Crystal record: Al2Sn2TeSe (P2/m)

This crystal was built from AlSiTe (R-3m; itself a constructed crystal) by replacing 50% of the Te by Se in an ordered pattern, then replacing Si by Sn.

We optimised the atoms and lattice with plane-wave r2SCAN+rVV10 in VASP, keeping the symmetry. For comparison we relaxed it with rev-vdW-DF2 (VASP).

Computing times, on virtual CPUs of a shared Intel Xeon server
Method | k-points | One run
r2SCAN+rVV10 (VASP) | 7×4×2 | 3.8 min on 4 CPUs
rev-vdW-DF2 (VASP) | 7×4×2 | 2.5 min on 4 CPUs
r2SCAN (VASP) | 7×4×2 | 4.5 min on 1 CPU
HSE06 (VASP) | 4×2×1 | 2.7 min on 6 CPUs
One run is the wall time to compute the 12-atom cell from scratch, at fixed geometry with those k-points, plus any analysis of its bands, orbitals and charges, which differs between methods.

The crystal is monoclinic (P2/m). Its primitive cell in POSCAR format:
Al2Sn2TeSe
1.0
4.1997 0 0
0 -7.2062 0.028
0 2.453 -12.0447
Al Sn Se Te
4 4 2 2
Direct
0 0.7507 0.2267
0.5 0.2257 0.2328
0 0.2493 0.7733
0.5 0.7743 0.7672
0 0.8164 0.4446
0.5 0.3132 0.4517
0 0.1836 0.5554
0.5 0.6868 0.5483
0.5 0.1215 0.8502
0.5 0.8785 0.1498
0 0.6316 0.8643
0 0.3684 0.1357

Formation energy (eV/atom): r2SCAN+rVV10 gives −0.316, rev-vdW-DF2 gives −0.268
Volume per atom (Å³): r2SCAN+rVV10 gives 30.35, rev-vdW-DF2 gives 30.76

It has no band gap in r2SCAN+rVV10.